Relaxed structures from a DFT study of B substituting for Si at the Σ9 (221)[1-10] symmetric tilt grain boundary in fluorite CoSi2

They can include metastable forms and reference structures, such as a clean host or a free molecule. Learned potentials proposed many of the starting structures, and made any amorphous part.

A slab (BCo84Si167), relaxed in r2SCAN with the first 42 atoms held:
252
Lattice="11.276 0 0 0 11.276 0 0 0 37.57" pbc="T T F"
Si 0.838 6.887 16.794
Si 4.597 6.887 16.794
Si 8.356 6.887 16.794
Si 2.748 1.218 16.913
Si 6.507 1.218 16.913
Si 10.266 1.218 16.913
Co 0.875 2.453 17.428
Co 4.633 2.453 17.428
Co 8.392 2.453 17.428
Si 2.754 3.601 17.701
Si 6.513 3.601 17.701
Si 10.271 3.601 17.701
Si 0.875 9.292 17.97
Si 4.634 9.292 17.97
Si 8.392 9.292 17.97
Co 2.731 10.625 18.199
Co 6.49 10.625 18.199
Co 10.249 10.625 18.199
Si 0.838 0.519 18.541
Si 4.596 0.519 18.541
Si 8.355 0.519 18.541
Si 1.045 6.157 19.025
Si 4.804 6.157 19.025
Si 8.562 6.157 19.025
Co 2.91 4.987 19.367
Co 6.669 4.987 19.367
Co 10.427 4.987 19.367
Si 1.008 3.654 19.596
Si 4.766 3.654 19.596
Si 8.525 3.654 19.596
Si 2.888 9.239 19.865
Si 6.646 9.239 19.865
Si 10.405 9.239 19.865
Co 1.008 8.091 20.138
Co 4.767 8.091 20.138
Co 8.525 8.091 20.138
Si 2.893 6.856 20.653
Si 6.652 6.856 20.653
Si 10.41 6.856 20.653
Si 1.044 1.249 20.772
Si 4.803 1.249 20.772
Si 8.562 1.249 20.772
Si 2.748 5.021 6.49
Si 6.507 5.021 6.49
Si 10.265 5.021 6.49
Co 0.868 6.325 6.803
Co 4.627 6.325 6.803
Co 8.386 6.325 6.803
Si 2.748 7.512 7.315
Si 6.507 7.513 7.316
Si 10.265 7.512 7.315
Si 0.868 1.929 7.373
Si 4.627 1.929 7.373
Si 8.385 1.929 7.373
Co 2.747 3.147 7.701
Co 6.505 3.147 7.701
Co 10.264 3.147 7.701
Si 0.867 4.423 8.098
Si 4.626 4.423 8.098
Si 8.385 4.423 8.098
Si 2.747 10.043 8.156
Si 6.505 10.043 8.155
Si 10.264 10.043 8.156
Co 0.867 11.246 8.526
Co 4.625 11.246 8.526
Co 8.384 11.246 8.526
Si 2.746 1.248 8.993
Si 6.505 1.248 8.993
Si 10.264 1.248 8.993
Si 0.869 6.906 9.006
Si 4.628 6.906 9.006
Si 8.386 6.906 9.006
Co 2.748 8.146 9.486
Co 6.507 8.146 9.487
Co 10.265 8.146 9.486
Si 2.746 3.776 9.894
Si 6.505 3.776 9.894
Si 10.263 3.776 9.894
Si 0.867 9.396 9.897
Si 4.626 9.396 9.897
Si 8.385 9.396 9.897
Co 0.866 5.029 10.329
Co 4.625 5.029 10.329
Co 8.383 5.029 10.329
Si 0.864 0.618 10.74
Si 4.623 0.618 10.74
Si 8.381 0.618 10.74
Si 2.744 6.262 10.802
Si 6.503 6.262 10.802
Si 10.261 6.262 10.802
Co 2.742 1.878 11.198
Co 6.501 1.878 11.198
Co 10.26 1.878 11.198
Si 0.862 3.135 11.651
Si 4.62 3.135 11.652
Si 8.379 3.135 11.652
Si 2.741 8.768 11.697
Si 6.5 8.768 11.697
Si 10.258 8.768 11.697
Co 0.862 10.027 12.105
Co 4.621 10.027 12.105
Co 8.38 10.027 12.105
Si 2.741 0 12.517
Si 6.5 0 12.517
Si 10.259 0 12.517
Si 0.861 5.64 12.553
Si 4.619 5.64 12.553
Si 8.378 5.64 12.553
Co 2.739 6.885 13.025
Co 6.498 6.885 13.025
Co 10.256 6.885 13.025
Si 2.738 2.518 13.41
Si 6.497 2.518 13.409
Si 10.256 2.518 13.41
Si 0.858 8.154 13.439
Si 4.616 8.154 13.439
Si 8.375 8.154 13.439
Co 0.857 3.771 13.885
Co 4.616 3.771 13.885
Co 8.374 3.77 13.885
Si 0.859 10.637 14.316
Si 4.618 10.637 14.316
Si 8.377 10.637 14.316
Si 2.734 5.016 14.364
Si 6.493 5.016 14.365
Si 10.252 5.016 14.364
Co 2.738 0.626 14.717
Co 6.497 0.626 14.717
Co 10.255 0.626 14.717
Si 0.858 1.86 15.167
Si 4.617 1.86 15.167
Si 8.376 1.86 15.167
Si 2.727 7.503 15.214
Si 6.485 7.503 15.214
Si 10.244 7.503 15.213
Co 0.852 8.762 15.685
Co 4.61 8.762 15.686
Co 8.369 8.762 15.686
Si 2.732 10.015 16.049
Si 6.491 10.015 16.049
Si 10.25 10.015 16.049
Si 0.855 4.339 16.059
Si 4.613 4.339 16.059
Si 8.372 4.339 16.059
Co 2.723 5.628 16.665
Co 6.481 5.629 16.667
Co 10.239 5.628 16.664
Co 2.921 11.267 20.893
Co 6.68 11.267 20.897
Co 10.439 11.267 20.895
Si 2.911 4.379 21.518
Si 6.668 4.38 21.519
Si 10.425 4.379 21.519
Si 1.032 9.974 21.512
Si 4.789 9.976 21.504
Si 8.549 9.975 21.505
Co 1.033 3.13 21.876
Co 4.793 3.127 21.879
Co 8.549 3.127 21.879
Si 2.917 1.868 22.346
Si 6.677 1.867 22.348
Si 10.437 1.867 22.347
Si 1.027 7.501 22.402
Si 4.787 7.493 22.399
Si 8.542 7.493 22.4
Co 2.909 6.264 22.848
Co 10.423 6.264 22.848
Co 6.666 6.258 22.857
Si 2.916 10.653 23.194
Si 6.672 10.65 23.195
Si 10.428 10.653 23.194
Si 1.03 5.001 23.258
Si 4.786 4.995 23.268
Si 8.55 4.996 23.269
Co 1.035 9.411 23.696
Co 4.795 9.404 23.678
Co 8.551 9.404 23.679
Si 1.036 2.523 24.119
Si 4.793 2.515 24.123
Si 8.556 2.515 24.123
Si 6.672 8.149 24.159
Si 2.916 8.15 24.16
Si 10.43 8.151 24.161
Co 2.918 1.248 24.527
Co 6.674 1.247 24.534
Co 10.432 1.247 24.528
Si 1.037 0.002 25.003
Si 4.799 0 24.999
Si 8.551 0 25
Si 2.913 5.649 25.053
Si 6.674 5.623 25.062
Si 10.435 5.649 25.053
Co 1.037 4.394 25.466
Co 4.779 4.372 25.487
Co 8.571 4.372 25.488
Si 2.909 3.117 25.891
Si 6.676 3.13 25.856
Si 10.443 3.117 25.892
Si 1.037 8.806 25.933
Si 4.799 8.77 25.91
Si 8.551 8.77 25.91
Co 2.911 7.531 26.38
Co 6.677 7.512 26.377
Co 10.441 7.532 26.381
Si 2.92 0.613 26.713
Si 10.432 0.612 26.714
Si 6.677 0.623 26.757
Si 1.039 6.265 26.823
Si 4.791 6.253 26.827
Si 8.562 6.253 26.828
Co 4.793 10.671 27.23
Co 8.562 10.669 27.23
Co 1.039 10.748 27.288
Si 1.039 3.764 27.648
Si 4.731 3.718 27.695
Si 8.624 3.718 27.696
Si 2.929 9.409 27.673
Si 6.678 9.411 27.675
Si 10.428 9.408 27.674
B 1.042 1.434 27.838
Co 6.679 2.516 28.048
Co 2.779 2.384 28.119
Co 10.578 2.383 28.119
Si 4.803 1.28 28.54
Si 8.556 1.279 28.541
Si 2.917 6.895 28.59
Si 6.678 6.861 28.582
Si 10.438 6.896 28.59
Co 1.039 5.593 29.03
Co 4.777 5.593 29.034
Co 8.579 5.592 29.035
Si 6.678 4.394 29.386
Si 1.039 9.945 29.408
Si 2.905 4.362 29.452
Si 10.452 4.362 29.451
Si 4.817 10.068 29.458
Si 8.538 10.067 29.458
Co 1.042 0.918 29.701
Co 2.914 8.812 29.896
Co 6.678 8.777 29.867
Co 10.442 8.812 29.898
Si 6.679 1.886 30.238
Si 1.042 7.531 30.206
Si 4.802 7.547 30.197
Si 8.555 7.546 30.198
Si 10.357 1.992 30.349
Si 3.002 1.997 30.351
Co 4.803 0.719 30.733
Co 8.554 0.718 30.734
Si 2.83 10.877 30.827
Si 10.528 10.876 30.831
Si 6.678 10.697 31.055

A slab (BCo84Si167), relaxed in r2SCAN with the first 42 atoms held:
252
Lattice="11.276 0 0 0 11.276 0 0 0 37.57" pbc="T T F"
Si 0.838 6.887 16.794
Si 4.597 6.887 16.794
Si 8.356 6.887 16.794
Si 2.748 1.218 16.913
Si 6.507 1.218 16.913
Si 10.266 1.218 16.913
Co 0.875 2.453 17.428
Co 4.633 2.453 17.428
Co 8.392 2.453 17.428
Si 2.754 3.601 17.701
Si 6.513 3.601 17.701
Si 10.271 3.601 17.701
Si 0.875 9.292 17.97
Si 4.634 9.292 17.97
Si 8.392 9.292 17.97
Co 2.731 10.625 18.199
Co 6.49 10.625 18.199
Co 10.249 10.625 18.199
Si 0.838 0.519 18.541
Si 4.596 0.519 18.541
Si 8.355 0.519 18.541
Si 1.045 6.157 19.025
Si 4.804 6.157 19.025
Si 8.562 6.157 19.025
Co 2.91 4.987 19.367
Co 6.669 4.987 19.367
Co 10.427 4.987 19.367
Si 1.008 3.654 19.596
Si 4.766 3.654 19.596
Si 8.525 3.654 19.596
Si 2.888 9.239 19.865
Si 6.646 9.239 19.865
Si 10.405 9.239 19.865
Co 1.008 8.091 20.138
Co 4.767 8.091 20.138
Co 8.525 8.091 20.138
Si 2.893 6.856 20.653
Si 6.652 6.856 20.653
Si 10.41 6.856 20.653
Si 1.044 1.249 20.772
Si 4.803 1.249 20.772
Si 8.562 1.249 20.772
Si 2.748 5.022 6.49
Si 6.506 5.022 6.49
Si 10.265 5.022 6.49
Co 0.867 6.327 6.802
Co 4.626 6.327 6.802
Co 8.385 6.327 6.802
Si 2.747 7.513 7.315
Si 6.506 7.513 7.315
Si 10.265 7.513 7.315
Si 0.867 1.931 7.372
Si 4.626 1.931 7.372
Si 8.385 1.931 7.372
Co 2.746 3.148 7.7
Co 6.505 3.148 7.7
Co 10.263 3.148 7.7
Si 0.867 4.424 8.097
Si 4.625 4.424 8.097
Si 8.384 4.424 8.097
Si 2.746 10.045 8.155
Si 6.505 10.044 8.155
Si 10.263 10.045 8.155
Co 0.866 11.247 8.526
Co 4.625 11.247 8.526
Co 8.383 11.247 8.526
Si 2.746 1.25 8.992
Si 6.504 1.25 8.992
Si 10.263 1.25 8.992
Si 0.869 6.907 9.006
Si 4.627 6.907 9.006
Si 8.386 6.907 9.006
Co 2.748 8.147 9.486
Co 6.506 8.147 9.486
Co 10.265 8.147 9.486
Si 2.745 3.777 9.893
Si 6.504 3.777 9.893
Si 10.263 3.777 9.893
Si 0.867 9.398 9.897
Si 4.625 9.398 9.897
Si 8.384 9.398 9.897
Co 0.865 5.031 10.328
Co 4.624 5.031 10.328
Co 8.383 5.031 10.328
Si 0.864 0.619 10.74
Si 4.622 0.619 10.74
Si 8.381 0.619 10.74
Si 2.744 6.264 10.802
Si 6.502 6.264 10.802
Si 10.261 6.264 10.802
Co 2.742 1.88 11.197
Co 6.5 1.88 11.197
Co 10.259 1.88 11.197
Si 0.861 3.137 11.651
Si 4.62 3.137 11.651
Si 8.379 3.137 11.651
Si 2.741 8.769 11.697
Si 6.499 8.769 11.697
Si 10.258 8.769 11.697
Co 0.862 10.028 12.105
Co 4.62 10.028 12.105
Co 8.379 10.028 12.105
Si 2.741 0.001 12.516
Si 6.499 0.001 12.517
Si 10.258 0.001 12.516
Si 0.86 5.641 12.552
Si 4.619 5.641 12.552
Si 8.377 5.641 12.552
Co 2.739 6.886 13.025
Co 6.497 6.886 13.025
Co 10.256 6.886 13.025
Si 2.738 2.519 13.409
Si 6.497 2.519 13.409
Si 10.255 2.519 13.409
Si 0.857 8.155 13.439
Si 4.616 8.155 13.439
Si 8.375 8.155 13.439
Co 0.857 3.772 13.885
Co 4.615 3.772 13.885
Co 8.374 3.772 13.885
Si 0.859 10.637 14.316
Si 4.618 10.637 14.316
Si 8.376 10.637 14.316
Si 2.734 5.017 14.364
Si 6.493 5.017 14.365
Si 10.251 5.017 14.364
Co 2.738 0.627 14.716
Co 6.497 0.627 14.717
Co 10.255 0.627 14.716
Si 0.858 1.861 15.167
Si 4.617 1.861 15.167
Si 8.376 1.861 15.167
Si 2.726 7.503 15.214
Si 6.485 7.503 15.214
Si 10.244 7.503 15.214
Co 0.852 8.762 15.686
Co 4.61 8.762 15.686
Co 8.369 8.762 15.686
Si 2.732 10.016 16.049
Si 6.491 10.016 16.049
Si 10.25 10.016 16.049
Si 0.854 4.339 16.059
Si 4.613 4.339 16.059
Si 8.371 4.339 16.059
Co 2.723 5.628 16.666
Co 6.48 5.629 16.668
Co 10.239 5.628 16.665
Co 2.921 11.271 20.893
Co 6.68 11.27 20.887
Co 10.439 11.27 20.894
Si 2.909 4.372 21.517
Si 6.668 4.374 21.517
Si 10.426 4.372 21.517
Si 1.031 9.978 21.507
Si 4.789 9.98 21.5
Si 8.55 9.98 21.499
Co 1.033 3.123 21.88
Co 4.791 3.121 21.885
Co 8.551 3.12 21.886
Si 2.916 1.861 22.365
Si 6.677 1.864 22.35
Si 10.437 1.861 22.366
Si 1.027 7.501 22.402
Si 4.787 7.495 22.398
Si 8.544 7.495 22.398
Co 2.908 6.259 22.844
Co 6.666 6.258 22.849
Co 10.424 6.259 22.844
Si 2.914 10.661 23.2
Si 6.673 10.655 23.189
Si 10.431 10.661 23.2
Si 1.03 4.995 23.258
Si 4.787 4.995 23.259
Si 8.548 4.994 23.26
Co 1.036 9.419 23.687
Co 4.795 9.414 23.67
Co 8.552 9.414 23.67
Si 1.036 2.514 24.124
Si 4.789 2.51 24.133
Si 8.561 2.509 24.133
Si 2.919 8.155 24.142
Si 6.673 8.155 24.146
Si 10.427 8.154 24.142
Co 6.675 1.24 24.534
Co 2.906 1.244 24.564
Co 10.445 1.243 24.565
Si 2.913 5.631 25.047
Si 10.436 5.631 25.047
Si 1.038 11.262 25.049
Si 4.797 11.274 25.013
Si 8.554 11.274 25.012
Si 6.675 5.631 25.051
Co 1.037 4.368 25.469
Co 4.789 4.377 25.476
Co 8.562 4.376 25.477
Si 2.921 3.121 25.917
Si 6.675 3.126 25.85
Si 10.431 3.121 25.918
Si 1.039 8.767 25.893
Si 4.806 8.776 25.896
Si 8.547 8.777 25.896
Co 2.926 7.52 26.345
Co 10.429 7.52 26.345
Co 6.678 7.52 26.355
Si 2.929 0.632 26.767
Si 6.678 0.628 26.757
Si 10.427 0.632 26.769
Si 1.04 6.265 26.799
Si 4.802 6.263 26.82
Si 8.553 6.263 26.821
Co 4.797 10.668 27.243
Co 8.561 10.668 27.244
Co 1.042 10.63 27.322
Si 2.929 9.398 27.624
Si 10.431 9.398 27.625
Si 1.041 3.781 27.67
Si 4.802 3.783 27.698
Si 8.556 3.783 27.699
Si 6.68 9.403 27.672
Co 6.68 2.526 28.05
Co 2.92 2.519 28.182
Co 10.44 2.52 28.185
Si 1.042 1.309 28.437
Si 4.837 1.272 28.565
Si 8.523 1.272 28.566
Si 2.926 6.932 28.557
Si 6.679 6.904 28.557
Si 10.431 6.933 28.557
Co 1.042 5.631 29.016
B 1.04 9.464 28.985
Co 4.794 5.661 29.052
Co 8.564 5.661 29.054
Si 6.679 4.419 29.423
Si 2.914 4.472 29.363
Si 10.446 4.473 29.363
Si 4.813 10.057 29.458
Si 8.545 10.057 29.459
Co 2.782 8.921 29.831
Co 10.575 8.92 29.832
Co 6.679 8.77 29.869
Si 1.042 7.529 30.147
Co 1.042 11.047 30.097
Si 2.825 1.489 30.164
Si 10.536 1.486 30.164
Si 6.68 1.884 30.233
Si 4.719 7.634 30.198
Si 8.641 7.634 30.198
Co 4.823 0.662 30.786
Co 8.536 0.661 30.787
Si 6.68 10.663 31.063
Si 3.056 10.633 31.224
Si 10.304 10.633 31.226

A slab (BCo84Si167), relaxed in r2SCAN with the first 42 atoms held:
252
Lattice="11.276 0 0 0 11.276 0 0 0 37.57" pbc="T T F"
Si 0.838 6.887 16.794
Si 4.597 6.887 16.794
Si 8.356 6.887 16.794
Si 2.748 1.218 16.913
Si 6.507 1.218 16.913
Si 10.266 1.218 16.913
Co 0.875 2.453 17.428
Co 4.633 2.453 17.428
Co 8.392 2.453 17.428
Si 2.754 3.601 17.701
Si 6.513 3.601 17.701
Si 10.271 3.601 17.701
Si 0.875 9.292 17.97
Si 4.634 9.292 17.97
Si 8.392 9.292 17.97
Co 2.731 10.625 18.199
Co 6.49 10.625 18.199
Co 10.249 10.625 18.199
Si 0.838 0.519 18.541
Si 4.596 0.519 18.541
Si 8.355 0.519 18.541
Si 1.045 6.157 19.025
Si 4.804 6.157 19.025
Si 8.562 6.157 19.025
Co 2.91 4.987 19.367
Co 6.669 4.987 19.367
Co 10.427 4.987 19.367
Si 1.008 3.654 19.596
Si 4.766 3.654 19.596
Si 8.525 3.654 19.596
Si 2.888 9.239 19.865
Si 6.646 9.239 19.865
Si 10.405 9.239 19.865
Co 1.008 8.091 20.138
Co 4.767 8.091 20.138
Co 8.525 8.091 20.138
Si 2.893 6.856 20.653
Si 6.652 6.856 20.653
Si 10.41 6.856 20.653
Si 1.044 1.249 20.772
Si 4.803 1.249 20.772
Si 8.562 1.249 20.772
Si 2.748 5.023 6.491
Si 6.507 5.023 6.491
Si 10.265 5.023 6.491
Co 0.868 6.327 6.803
Co 4.627 6.327 6.803
Co 8.385 6.327 6.803
Si 2.748 7.514 7.315
Si 6.507 7.514 7.316
Si 10.265 7.514 7.316
Si 0.868 1.931 7.374
Si 4.627 1.931 7.374
Si 8.385 1.931 7.374
Co 2.747 3.149 7.701
Co 6.505 3.149 7.702
Co 10.264 3.149 7.701
Si 0.867 4.425 8.098
Si 4.626 4.425 8.098
Si 8.384 4.425 8.098
Si 2.747 10.044 8.155
Si 6.505 10.044 8.155
Si 10.264 10.044 8.156
Co 0.867 11.247 8.526
Co 4.625 11.247 8.526
Co 8.384 11.247 8.527
Si 2.746 1.249 8.993
Si 6.505 1.249 8.993
Si 10.264 1.249 8.993
Si 0.869 6.907 9.006
Si 4.628 6.907 9.006
Si 8.386 6.907 9.006
Co 2.748 8.146 9.487
Co 6.507 8.146 9.487
Co 10.265 8.147 9.487
Si 2.746 3.777 9.894
Si 6.505 3.777 9.894
Si 10.263 3.777 9.894
Si 0.867 9.397 9.897
Si 4.626 9.397 9.897
Si 8.385 9.397 9.897
Co 0.866 5.03 10.329
Co 4.625 5.03 10.329
Co 8.383 5.03 10.329
Si 0.864 0.619 10.74
Si 4.623 0.619 10.74
Si 8.381 0.619 10.74
Si 2.744 6.263 10.802
Si 6.503 6.263 10.802
Si 10.261 6.263 10.802
Co 2.742 1.879 11.198
Co 6.501 1.879 11.198
Co 10.259 1.879 11.198
Si 0.862 3.136 11.651
Si 4.62 3.136 11.652
Si 8.379 3.136 11.652
Si 2.741 8.769 11.697
Si 6.5 8.769 11.697
Si 10.258 8.769 11.697
Co 0.862 10.028 12.105
Co 4.621 10.028 12.105
Co 8.379 10.027 12.105
Si 2.741 0.001 12.517
Si 6.5 0 12.517
Si 10.259 0 12.517
Si 0.861 5.641 12.553
Si 4.619 5.641 12.553
Si 8.378 5.64 12.553
Co 2.739 6.886 13.025
Co 6.497 6.886 13.025
Co 10.256 6.886 13.025
Si 2.738 2.518 13.41
Si 6.497 2.518 13.409
Si 10.256 2.518 13.41
Si 0.858 8.154 13.439
Si 4.616 8.154 13.439
Si 8.375 8.154 13.439
Co 0.857 3.771 13.885
Co 4.616 3.771 13.885
Co 8.374 3.771 13.885
Si 0.859 10.637 14.316
Si 4.618 10.637 14.316
Si 8.377 10.637 14.316
Si 2.734 5.016 14.364
Si 6.493 5.016 14.365
Si 10.252 5.016 14.364
Co 2.738 0.626 14.717
Co 6.497 0.626 14.717
Co 10.256 0.626 14.717
Si 0.858 1.861 15.167
Si 4.617 1.86 15.167
Si 8.376 1.86 15.167
Si 2.727 7.503 15.214
Si 6.485 7.503 15.214
Si 10.244 7.503 15.214
Co 0.852 8.762 15.686
Co 4.61 8.762 15.686
Co 8.369 8.762 15.686
Si 2.733 10.015 16.049
Si 6.491 10.015 16.049
Si 10.25 10.015 16.049
Si 0.854 4.339 16.059
Si 4.613 4.339 16.059
Si 8.372 4.339 16.059
Co 2.723 5.629 16.664
Co 6.481 5.629 16.667
Co 10.239 5.629 16.664
Co 2.92 11.265 20.895
Co 6.681 11.266 20.898
Co 10.44 11.264 20.903
Si 2.909 4.38 21.519
Si 6.664 4.377 21.515
Si 10.428 4.383 21.517
Si 1.032 9.973 21.527
Si 4.79 9.975 21.502
Si 8.551 9.975 21.506
Co 1.033 3.129 21.877
Co 4.791 3.128 21.881
Co 8.552 3.127 21.873
Si 2.918 1.863 22.346
Si 6.676 1.867 22.344
Si 10.436 1.866 22.348
Si 1.026 7.517 22.414
Si 4.782 7.491 22.394
Si 8.538 7.494 22.399
Co 2.903 6.269 22.85
Co 10.424 6.274 22.849
Co 6.654 6.254 22.855
Si 8.545 5.008 23.232
Si 2.919 10.65 23.192
Si 6.676 10.647 23.194
Si 10.429 10.656 23.202
Si 1.027 5.005 23.258
Si 4.772 4.989 23.279
Co 1.036 9.43 23.734
Co 4.794 9.396 23.672
Co 8.554 9.402 23.682
Si 1.051 2.515 24.11
Si 4.786 2.506 24.119
Si 8.548 2.523 24.11
Si 2.914 8.15 24.169
Si 6.672 8.146 24.159
Si 10.434 8.157 24.17
Co 2.927 1.232 24.53
Co 6.682 1.248 24.53
Co 10.441 1.249 24.537
Si 8.558 0.004 24.996
Si 4.827 11.257 24.991
Si 1.038 0.022 25.064
Si 6.612 5.622 25.051
Si 2.898 5.654 25.054
Si 10.436 5.678 25.057
Co 8.532 4.423 25.437
Co 4.727 4.344 25.508
Co 1.037 4.385 25.465
Si 6.656 3.137 25.837
Si 10.408 3.178 25.763
Si 2.858 3.071 25.931
Si 4.802 8.748 25.9
Si 8.555 8.759 25.911
Si 1.059 8.869 25.988
Co 2.898 7.534 26.39
Co 6.668 7.497 26.372
Co 10.478 7.567 26.403
Si 3.029 0.557 26.669
Si 6.687 0.605 26.749
Si 10.448 0.673 26.765
Si 1.043 6.243 26.838
Si 4.774 6.24 26.829
Si 8.574 6.282 26.819
Co 4.837 10.624 27.225
Co 8.593 10.659 27.217
Co 1.115 10.912 27.435
Si 8.403 3.813 27.645
Si 4.62 3.649 27.7
Si 0.972 3.707 27.654
Si 2.955 9.393 27.706
Si 6.718 9.389 27.683
Si 10.474 9.456 27.693
Co 10.269 2.62 27.927
Co 6.56 2.51 28.033
B 0.626 1.545 28.216
Co 2.603 2.177 28.164
Si 8.491 1.304 28.468
Si 4.766 1.217 28.559
Si 6.649 6.841 28.573
Si 2.925 6.853 28.588
Si 10.456 6.872 28.595
Co 4.751 5.517 29.022
Co 1.055 5.55 29.035
Co 8.549 5.621 29.037
Si 2.87 4.258 29.446
Si 6.685 4.378 29.424
Si 10.414 4.398 29.406
Si 8.6 10.042 29.44
Si 1.117 9.87 29.468
Si 4.868 10.023 29.462
Co 1.185 0.753 29.915
Co 2.988 8.737 29.912
Co 6.721 8.746 29.878
Co 10.489 8.778 29.889
Si 10.512 1.893 30.072
Si 6.719 1.874 30.216
Si 1.08 7.485 30.233
Si 4.855 7.481 30.208
Si 8.592 7.549 30.198
Si 3.079 1.917 30.386
Co 8.636 0.715 30.638
Co 4.887 0.661 30.754
Si 2.939 10.767 30.922
Si 10.602 10.854 30.854
Si 6.77 10.677 31.042
